Relaxed structures from a DFT study of a free-standing (101) film of 8 cation layers cut from polar orthorhombic (Pca21) ZrO2; polar axis c, at -1.5% biaxial strain, with 1 × (OH⁻ added on the positive face and H⁺ added on the negative face) per 36 Å² cell

They can include metastable forms, forms that only their symmetry keeps from distorting, and reference structures, such as a clean host or a free molecule. Many lattices were held, and may come from another functional. Learned potentials proposed many of the starting structures, and made any amorphous part.

A film (2 H, 33 O and 16 Zr atoms), relaxed in r2SCAN+rVV10:
51
Lattice="4.9863 0 0 0 7.2154 0 0 0 29.1" pbc="T T F"
H 4.006 1.535 6.996
O 1.762 5.924 7.231
O 4.324 1.048 7.763
O 1.992 2.311 7.937
Zr 1.216 4.271 8.217
Zr 1.266 0.387 8.271
O 4.275 3.931 8.445
O 0.542 6.042 9.458
Zr 3.617 2.253 9.66
O 2.749 0.196 9.792
O 2.201 3.954 9.956
O 0.441 1.456 10.084
Zr 3.744 5.517 10.226
O 4.53 3.878 11.089
Zr 1.357 0.287 11.618
O 2.76 1.972 11.654
O 2.282 5.541 11.85
O 4.541 6.595 11.898
Zr 1.35 3.601 11.964
O 0.452 1.913 12.792
O 2.254 0.13 13.575
Zr 3.64 5.604 13.557
Zr 3.66 1.729 13.735
O 2.715 3.611 13.686
O 0.417 4.611 13.684
O 4.572 0.039 14.612
Zr 1.348 3.714 15.39
O 2.708 5.468 15.445
O 2.287 1.745 15.538
O 4.6 2.682 15.5
Zr 1.326 7.097 15.618
O 0.383 5.363 16.418
Zr 3.645 1.861 17.203
O 2.302 3.598 17.28
O 0.379 0.791 17.367
O 2.709 7.092 17.411
Zr 3.65 5.204 17.458
O 4.634 3.476 18.254
O 2.668 1.749 19.148
Zr 1.359 7.168 19.079
O 4.599 6.131 19.22
O 2.295 5.206 19.254
Zr 1.266 3.396 19.461
O 0.333 1.561 20.122
Zr 3.67 5.302 20.896
Zr 3.573 1.498 21.001
O 0.346 4.295 21.007
O 2.309 7.109 20.985
O 2.829 3.347 21.247
H 0.49 6.943 22.104
O 4.506 6.962 22.081

A film (2 H, 33 O and 16 Zr atoms), relaxed in r2SCAN+rVV10:
51
Lattice="4.9863 0 0 0 7.2154 0 0 0 29" pbc="T T F"
O 0.387 1.892 7.011
H 4.4 1.901 6.988
O 1.85 5.561 7.495
O 2.657 2.001 8.02
Zr 1.315 3.686 7.991
Zr 1.325 0.24 8.128
O 4.46 3.966 8.636
O 4.612 6.759 8.7
Zr 3.683 2.261 9.811
O 2.134 3.927 9.83
O 2.385 7.208 9.853
O 0.573 1.703 10.013
Zr 3.655 5.518 9.981
O 4.431 3.987 11.159
Zr 1.327 0.298 11.642
O 4.52 6.607 11.63
O 2.78 1.943 11.65
O 2.216 5.517 11.762
Zr 1.306 3.612 11.858
O 0.444 1.938 12.751
Zr 3.64 5.563 13.38
O 2.285 0.105 13.505
O 2.697 3.603 13.598
O 0.422 4.631 13.621
Zr 3.657 1.729 13.699
O 4.619 7.214 14.442
Zr 1.358 3.707 15.298
O 2.74 5.452 15.331
O 4.602 2.672 15.43
O 2.291 1.72 15.46
Zr 1.332 7.058 15.522
O 0.406 5.349 16.347
Zr 3.645 1.844 17.131
O 2.306 3.584 17.187
O 0.373 0.762 17.265
O 2.711 7.07 17.323
Zr 3.653 5.187 17.358
O 4.631 3.46 18.172
Zr 1.354 7.145 18.983
O 2.659 1.731 19.059
O 4.597 6.111 19.13
O 2.295 5.188 19.162
Zr 1.264 3.382 19.375
O 0.325 1.54 20.023
Zr 3.667 5.284 20.804
Zr 3.57 1.477 20.911
O 0.345 4.277 20.922
O 2.306 7.09 20.892
O 2.828 3.328 21.154
H 0.487 6.925 22.012
O 4.502 6.945 21.991
